Relaxed surfaces of PaZnGa (P63/mmc)

Miller indices refer to the conventional cell with roughly a = 4.6 Å, c = 6.4 Å. A slab's termination, or an adsorbate's site, needn't be the most stable one. Unless it was free, the lattice is the bulk crystal's, which may come from another functional.

A (10-12) slab (8 Ga, 8 Pa and 8 Zn atoms), relaxed in RPBE:
24
Lattice="4.598 0 0 0 10.363 0 0 0 23.9938" pbc="T T F"
Zn 0 3.643 7.832
Ga 2.299 8.811 7.818
Pa 0 0.356 8.442
Ga 2.299 2.432 8.412
Zn 0 7.627 8.416
Pa 2.299 5.544 8.466
Zn 2.299 0.049 10.398
Ga 0 5.241 10.427
Pa 0 2.094 10.555
Pa 2.299 7.276 10.551
Ga 0 9.407 11.241
Zn 2.299 4.219 11.251
Zn 0 7.331 12.742
Ga 2.299 2.143 12.753
Pa 0 4.273 13.443
Pa 2.299 9.456 13.439
Zn 0 1.138 13.596
Ga 2.299 6.308 13.567
Pa 0 6.006 15.527
Pa 2.299 0.83 15.552
Zn 2.299 3.922 15.578
Ga 0 9.117 15.582
Ga 0 2.739 16.176
Zn 2.299 7.906 16.162

A (10-12) slab with H added as an adsorbate (16 Ga, 1 H, 16 Pa and 16 Zn atoms), relaxed in RPBE with the first 24 atoms held:
49
Lattice="9.196 0 0 0 10.363 0 0 0 23.9938" pbc="T T F"
Zn 0 3.643 6.582
Zn 4.598 3.643 6.582
Ga 2.299 8.811 6.568
Ga 6.897 8.811 6.568
Pa 0 0.356 7.192
Pa 4.598 0.356 7.192
Ga 2.299 2.432 7.162
Ga 6.897 2.432 7.162
Pa 2.299 5.544 7.216
Pa 6.897 5.544 7.216
Zn 0 7.627 7.166
Zn 4.598 7.627 7.166
Zn 2.299 0.049 9.148
Zn 6.897 0.049 9.148
Ga 0 5.241 9.177
Ga 4.598 5.241 9.177
Pa 0 2.094 9.305
Pa 4.598 2.094 9.305
Pa 2.299 7.276 9.301
Pa 6.897 7.276 9.301
Zn 2.299 4.219 10.001
Zn 6.897 4.219 10.001
Ga 0 9.407 9.991
Ga 4.598 9.407 9.991
Ga 2.299 2.111 11.462
Ga 6.897 2.162 11.508
Zn 4.632 7.33 11.52
Zn 9.162 7.33 11.52
Pa 0.056 4.259 12.189
Pa 4.542 4.259 12.189
Ga 2.299 6.335 12.216
Pa 2.299 9.449 12.188
Pa 6.897 9.464 12.183
Zn 4.602 1.138 12.339
Zn 9.192 1.138 12.339
Ga 6.897 6.24 12.398
Pa 2.299 0.851 14.279
Pa 6.897 0.853 14.298
Zn 6.897 4 14.286
Pa 0.173 6.015 14.308
Pa 4.425 6.015 14.308
Ga 4.623 9.12 14.317
Ga 9.171 9.12 14.317
Zn 2.299 3.843 14.512
Ga 4.625 2.739 14.919
Ga 9.169 2.739 14.919
Zn 6.897 7.826 14.852
Zn 2.299 8.088 14.984
H 2.299 5.522 15.191

A (10-12) slab with OH added as an adsorbate (16 Ga, 1 H, 1 O, 16 Pa and 16 Zn atoms), relaxed in RPBE with the first 24 atoms held:
50
Lattice="9.196 0 0 0 10.363 0 0 0 23.9938" pbc="T T F"
Zn 0 3.643 6.582
Zn 4.598 3.643 6.582
Ga 2.299 8.811 6.568
Ga 6.897 8.811 6.568
Pa 0 0.356 7.192
Pa 4.598 0.356 7.192
Ga 2.299 2.432 7.162
Ga 6.897 2.432 7.162
Pa 2.299 5.544 7.216
Pa 6.897 5.544 7.216
Zn 0 7.627 7.166
Zn 4.598 7.627 7.166
Zn 2.299 0.049 9.148
Zn 6.897 0.049 9.148
Ga 0 5.241 9.177
Ga 4.598 5.241 9.177
Pa 0 2.094 9.305
Pa 4.598 2.094 9.305
Pa 2.299 7.276 9.301
Pa 6.897 7.276 9.301
Zn 2.299 4.219 10.001
Zn 6.897 4.219 10.001
Ga 0 9.407 9.991
Ga 4.598 9.407 9.991
Ga 2.288 2.16 11.515
Ga 6.909 2.161 11.516
Zn 4.599 7.321 11.495
Zn 0 7.367 11.589
Pa 2.326 9.472 12.147
Pa 6.872 9.473 12.147
Pa 0.002 4.273 12.193
Pa 4.598 4.282 12.161
Zn 0.001 1.128 12.346
Zn 4.599 1.157 12.323
Ga 2.278 6.3 12.34
Ga 6.919 6.297 12.342
Zn 2.305 3.867 14.221
Zn 6.894 3.869 14.22
Ga 0.001 9.138 14.216
Pa 2.334 0.817 14.288
Pa 6.863 0.817 14.288
Pa 4.596 5.977 14.268
Ga 4.599 9.116 14.341
Pa 0.004 5.963 14.506
Zn 2.325 7.945 14.815
Zn 6.872 7.942 14.813
Ga 0.001 2.653 14.864
Ga 4.599 2.761 14.92
O 0.009 6.026 16.567
H 0.034 6.435 17.444

A (10-12) slab with O added as an adsorbate (16 Ga, 1 O, 16 Pa and 16 Zn atoms), relaxed in RPBE with the first 24 atoms held:
49
Lattice="9.196 0 0 0 10.363 0 0 0 23.9938" pbc="T T F"
Zn 0 3.643 6.582
Zn 4.598 3.643 6.582
Ga 2.299 8.811 6.568
Ga 6.897 8.811 6.568
Pa 0 0.356 7.192
Pa 4.598 0.356 7.192
Ga 2.299 2.432 7.162
Ga 6.897 2.432 7.162
Pa 2.299 5.544 7.216
Pa 6.897 5.544 7.216
Zn 0 7.627 7.166
Zn 4.598 7.627 7.166
Zn 2.299 0.049 9.148
Zn 6.897 0.049 9.148
Ga 0 5.241 9.177
Ga 4.598 5.241 9.177
Pa 0 2.094 9.305
Pa 4.598 2.094 9.305
Pa 2.299 7.276 9.301
Pa 6.897 7.276 9.301
Zn 2.299 4.219 10.001
Zn 6.897 4.219 10.001
Ga 0 9.407 9.991
Ga 4.598 9.407 9.991
Ga 2.299 2.125 11.479
Ga 6.897 2.144 11.487
Zn 4.656 7.322 11.544
Zn 9.138 7.322 11.544
Pa 0.016 4.242 12.137
Pa 4.582 4.242 12.137
Ga 2.299 6.314 12.117
Pa 2.299 9.414 12.214
Pa 6.897 9.462 12.234
Zn 0.004 1.122 12.324
Zn 4.594 1.122 12.324
Ga 6.897 6.209 12.49
Zn 2.299 3.677 14.021
Pa 2.299 0.785 14.299
Pa 6.897 0.898 14.291
Zn 6.897 4.086 14.306
Pa 0.403 6.046 14.387
Pa 4.195 6.046 14.387
Ga 4.63 9.103 14.351
Ga 9.164 9.103 14.351
Ga 4.616 2.762 14.883
Ga 9.178 2.762 14.883
Zn 6.897 7.729 14.866
Zn 2.299 8.459 15.438
O 2.299 6.297 15.468

A (10-12) slab with CO added as an adsorbate (1 C, 16 Ga, 1 O, 16 Pa and 16 Zn atoms), relaxed in RPBE with the first 24 atoms held:
50
Lattice="9.196 0 0 0 10.363 0 0 0 23.9938" pbc="T T F"
Zn 0 3.643 6.582
Zn 4.598 3.643 6.582
Ga 2.299 8.811 6.568
Ga 6.897 8.811 6.568
Pa 0 0.356 7.192
Pa 4.598 0.356 7.192
Ga 2.299 2.432 7.162
Ga 6.897 2.432 7.162
Pa 2.299 5.544 7.216
Pa 6.897 5.544 7.216
Zn 0 7.627 7.166
Zn 4.598 7.627 7.166
Zn 2.299 0.049 9.148
Zn 6.897 0.049 9.148
Ga 0 5.241 9.177
Ga 4.598 5.241 9.177
Pa 0 2.094 9.305
Pa 4.598 2.094 9.305
Pa 2.299 7.276 9.301
Pa 6.897 7.276 9.301
Zn 2.299 4.219 10.001
Zn 6.897 4.219 10.001
Ga 0 9.407 9.991
Ga 4.598 9.407 9.991
Ga 2.301 2.12 11.463
Ga 6.896 2.136 11.476
Zn 4.626 7.318 11.595
Zn 9.163 7.309 11.585
Pa 0.004 4.201 12.088
Pa 4.594 4.197 12.074
Ga 2.288 6.246 12.25
Pa 2.29 9.427 12.178
Pa 6.916 9.463 12.177
Zn 0.002 1.11 12.302
Zn 4.597 1.095 12.299
Ga 6.889 6.236 12.493
Zn 2.307 3.936 14.151
Zn 6.882 4.077 14.186
Pa 2.292 0.928 14.271
Pa 6.898 0.956 14.285
Ga 9.177 9.234 14.31
Ga 4.63 9.258 14.263
Pa 0.23 6.169 14.587
Pa 4.259 6.197 14.571
Ga 4.609 2.829 14.848
Ga 9.176 2.819 14.839
Zn 6.87 7.947 14.881
Zn 2.345 8.355 15.143
C 2.382 6.184 15.76
O 1.252 5.983 16.485

A (10-12) slab (16 Ga, 16 Pa and 16 Zn atoms), relaxed in RPBE with the first 24 atoms held:
48
Lattice="9.196 0 0 0 10.363 0 0 0 23.9938" pbc="T T F"
Zn 0 3.643 6.582
Zn 4.598 3.643 6.582
Ga 2.299 8.811 6.568
Ga 6.897 8.811 6.568
Pa 0 0.356 7.192
Pa 4.598 0.356 7.192
Ga 2.299 2.432 7.162
Ga 6.897 2.432 7.162
Pa 2.299 5.544 7.216
Pa 6.897 5.544 7.216
Zn 0 7.627 7.166
Zn 4.598 7.627 7.166
Zn 2.299 0.049 9.148
Zn 6.897 0.049 9.148
Ga 0 5.241 9.177
Ga 4.598 5.241 9.177
Pa 0 2.094 9.305
Pa 4.598 2.094 9.305
Pa 2.299 7.276 9.301
Pa 6.897 7.276 9.301
Zn 2.299 4.219 10.001
Zn 6.897 4.219 10.001
Ga 0 9.407 9.991
Ga 4.598 9.407 9.991
Ga 2.299 2.135 11.498
Ga 6.897 2.143 11.506
Zn 4.603 7.333 11.498
Zn 9.19 7.333 11.498
Pa 0.01 4.272 12.188
Pa 4.588 4.272 12.188
Pa 2.299 9.454 12.186
Pa 6.897 9.454 12.19
Zn 4.599 1.137 12.343
Zn 9.194 1.138 12.343
Ga 2.299 6.319 12.301
Ga 6.897 6.296 12.328
Pa 2.298 0.828 14.298
Pa 6.897 0.829 14.303
Zn 2.299 3.91 14.344
Zn 6.897 3.921 14.303
Pa 0.024 6 14.278
Pa 4.574 5.999 14.277
Ga 4.6 9.112 14.328
Ga 9.193 9.112 14.327
Ga 4.601 2.736 14.918
Ga 9.192 2.736 14.918
Zn 2.299 7.92 14.916
Zn 6.897 7.88 14.893

A (10-12) slab with N added as an adsorbate (16 Ga, 1 N, 16 Pa and 16 Zn atoms), relaxed in RPBE with the first 24 atoms held:
49
Lattice="9.196 0 0 0 10.363 0 0 0 23.9938" pbc="T T F"
Zn 0 3.643 6.582
Zn 4.598 3.643 6.582
Ga 2.299 8.811 6.568
Ga 6.897 8.811 6.568
Pa 0 0.356 7.192
Pa 4.598 0.356 7.192
Ga 2.299 2.432 7.162
Ga 6.897 2.432 7.162
Pa 2.299 5.544 7.216
Pa 6.897 5.544 7.216
Zn 0 7.627 7.166
Zn 4.598 7.627 7.166
Zn 2.299 0.049 9.148
Zn 6.897 0.049 9.148
Ga 0 5.241 9.177
Ga 4.598 5.241 9.177
Pa 0 2.094 9.305
Pa 4.598 2.094 9.305
Pa 2.299 7.276 9.301
Pa 6.897 7.276 9.301
Zn 2.299 4.219 10.001
Zn 6.897 4.219 10.001
Ga 0 9.407 9.991
Ga 4.598 9.407 9.991
Ga 2.299 2.127 11.475
Ga 6.897 2.142 11.481
Zn 4.646 7.32 11.578
Zn 9.148 7.32 11.578
Pa 0.002 4.212 12.1
Pa 4.596 4.212 12.101
Ga 2.299 6.266 12.144
Pa 2.299 9.422 12.201
Pa 6.897 9.469 12.223
Zn 0.005 1.11 12.311
Zn 4.593 1.11 12.311
Ga 6.897 6.222 12.507
Zn 2.299 3.768 14.023
Zn 6.897 4.093 14.243
Pa 2.299 0.843 14.289
Pa 6.897 0.942 14.284
Ga 4.626 9.177 14.334
Ga 9.168 9.177 14.333
Pa 0.407 6.13 14.494
Pa 4.192 6.13 14.493
Ga 4.613 2.803 14.87
Ga 9.181 2.804 14.871
Zn 6.897 7.814 14.892
N 2.3 6.393 15.433
Zn 2.299 8.469 15.385

A (10-12) slab (12 Ga, 12 Pa and 12 Zn atoms), relaxed in r2SCAN:
36
Lattice="4.4698 0 0 0 10.3068 0 0 0 29.1237" pbc="T T F"
Ga 2.235 8.575 7.947
Zn 0 3.426 7.96
Pa 0 0.207 8.196
Pa 2.235 5.378 8.228
Ga 2.235 2.321 8.659
Zn 0 7.532 8.716
Zn 2.235 0.201 10.24
Ga 0 5.395 10.293
Pa 0 2.265 10.78
Pa 2.235 7.425 10.805
Zn 2.235 4.355 11.119
Ga 0 9.538 11.126
Ga 2.235 2.448 12.891
Zn 0 7.62 12.934
Pa 2.235 9.681 13.25
Pa 0 4.525 13.262
Zn 0 1.478 13.76
Ga 2.235 6.609 13.762
Zn 2.235 4.56 15.363
Ga 0 9.736 15.361
Pa 2.235 1.514 15.861
Pa 0 6.664 15.873
Ga 0 3.59 16.231
Zn 2.235 8.725 16.189
Zn 0 1.683 18.004
Ga 2.235 6.807 17.997
Pa 2.235 3.774 18.343
Pa 0 8.92 18.317
Ga 2.235 0.643 18.83
Zn 0 5.838 18.883
Zn 2.235 8.813 20.406
Ga 0 3.717 20.464
Pa 0 0.66 20.894
Pa 2.235 5.832 20.927
Zn 2.235 2.611 21.162
Ga 0 7.77 21.176

A (0001) slab (8 Ga, 8 Pa and 8 Zn atoms), relaxed in r2SCAN with the first 12 atoms held:
24
Lattice="4.4698 0 0 0 7.7514 0 0 0 27.3877" pbc="T T F"
Pa 0 0 11.146
Pa 2.235 3.876 11.146
Zn 2.235 1.292 12.845
Ga 0 2.584 12.845
Zn 0 5.168 12.845
Ga 2.235 6.46 12.845
Pa 0 0 14.543
Pa 2.235 3.876 14.543
Ga 2.235 1.292 16.241
Zn 0 2.584 16.241
Ga 0 5.168 16.241
Zn 2.235 6.46 16.241
Pa 2.235 3.874 7.946
Pa 0 7.749 7.946
Ga 2.235 1.293 9.478
Zn 0 2.585 9.464
Ga 0 5.168 9.478
Zn 2.235 6.461 9.464
Pa 2.235 3.875 18.009
Pa 0 7.751 18.009
Ga 0 2.582 19.437
Ga 2.235 6.458 19.437
Zn 2.235 1.29 19.534
Zn 0 5.166 19.534

A (11-24) slab (16 Ga, 16 Pa and 16 Zn atoms), relaxed in r2SCAN:
48
Lattice="7.7514 0 0 0 11.2277 0 0 0 24.9651" pbc="T T F"
Pa 7.701 1.312 7.862
Ga 6.481 4.028 7.929
Pa 0.05 6.926 7.862
Ga 1.27 9.642 7.929
Zn 1.285 3.98 8.011
Zn 6.466 9.594 8.011
Pa 3.915 3.15 9.046
Pa 3.836 8.764 9.046
Zn 2.586 0.258 9.222
Ga 5.153 0.301 9.16
Ga 2.599 5.915 9.16
Zn 5.165 5.871 9.222
Ga 1.319 2.198 10.427
Zn 6.455 2.217 10.432
Zn 1.297 7.831 10.432
Ga 6.432 7.812 10.427
Pa 7.744 5.064 10.556
Pa 0.008 10.678 10.556
Zn 2.592 4.027 11.723
Zn 5.159 9.641 11.723
Ga 5.152 4.011 11.755
Ga 2.599 9.625 11.755
Pa 3.877 1.212 11.852
Pa 3.874 6.826 11.852
Pa 7.75 3.024 13.112
Pa 0.002 8.638 13.112
Zn 1.283 0.209 13.242
Ga 6.475 0.225 13.209
Ga 1.276 5.838 13.209
Zn 6.468 5.823 13.242
Pa 3.868 4.786 14.409
Pa 3.883 10.4 14.409
Ga 2.557 2.038 14.537
Zn 5.173 2.019 14.532
Zn 2.579 7.633 14.532
Ga 5.195 7.652 14.537
Zn 1.29 3.979 15.742
Zn 6.462 9.592 15.742
Ga 6.474 3.935 15.804
Ga 1.277 9.549 15.804
Pa 7.712 1.087 15.92
Pa 0.04 6.701 15.92
Ga 5.145 0.208 17.035
Zn 2.591 0.258 16.953
Ga 2.606 5.822 17.035
Zn 5.161 5.871 16.953
Pa 3.926 2.924 17.103
Pa 3.825 8.538 17.103

A (10-13) slab (24 Ga, 24 Pa and 24 Zn atoms), relaxed in r2SCAN with the first 28 atoms held:
72
Lattice="8.9478 0 0 2.2494 13.4568 0 0 0 27.065" pbc="T T F"
Zn 4.485 8.056 11.496
Zn 8.959 8.056 11.496
Pa 4.482 4.971 11.659
Pa 8.956 4.971 11.659
Zn 4.48 1.885 11.822
Zn 8.953 1.885 11.822
Ga 2.244 2.999 12.474
Ga 6.718 2.999 12.474
Pa 4.49 13.37 12.637
Pa 8.964 13.37 12.637
Ga 4.488 10.285 12.8
Ga 8.962 10.285 12.8
Zn 2.252 11.399 13.451
Zn 6.726 11.399 13.451
Pa 2.249 8.313 13.614
Pa 6.723 8.313 13.614
Zn 2.247 5.228 13.777
Zn 6.721 5.228 13.777
Ga 4.485 6.342 14.428
Ga 8.959 6.342 14.428
Pa 4.482 3.256 14.591
Pa 8.956 3.256 14.591
Ga 4.479 0.17 14.754
Ga 8.953 0.17 14.754
Zn 2.244 1.285 15.406
Zn 6.718 1.285 15.406
Pa 4.49 11.656 15.569
Pa 8.964 11.656 15.569
Zn 2.241 8.368 8.102
Zn 6.715 8.368 8.102
Pa 2.236 11.561 8.061
Pa 6.71 11.561 8.061
Ga 4.479 9.633 8.5
Ga 8.953 9.633 8.5
Pa 4.484 6.584 8.797
Pa 8.958 6.584 8.797
Ga 4.477 3.35 9.068
Ga 8.951 3.35 9.068
Pa 2.241 1.506 9.678
Pa 6.715 1.506 9.678
Zn 2.243 4.511 9.653
Zn 6.716 4.511 9.653
Zn 4.48 11.922 9.944
Zn 8.953 11.922 9.944
Ga 2.248 13.083 10.603
Ga 6.722 13.083 10.603
Pa 2.245 10.01 10.679
Pa 6.719 10.01 10.679
Ga 2.246 6.879 10.833
Ga 6.72 6.879 10.833
Zn 4.49 8.563 15.749
Zn 8.964 8.563 15.749
Ga 2.253 9.707 16.379
Ga 6.727 9.707 16.379
Pa 2.25 6.597 16.555
Pa 6.724 6.597 16.555
Ga 2.246 3.555 16.688
Ga 6.72 3.555 16.688
Zn 4.484 4.75 17.243
Zn 8.958 4.75 17.243
Pa 4.482 1.525 17.51
Pa 8.956 1.525 17.51
Zn 2.257 12.018 17.606
Zn 6.731 12.018 17.606
Ga 4.497 13.197 18.185
Ga 8.971 13.197 18.185
Ga 4.488 7.033 18.453
Ga 8.962 7.033 18.453
Pa 4.495 9.981 18.454
Pa 8.968 9.981 18.454
Zn 2.255 8.184 19.1
Zn 6.729 8.184 19.1
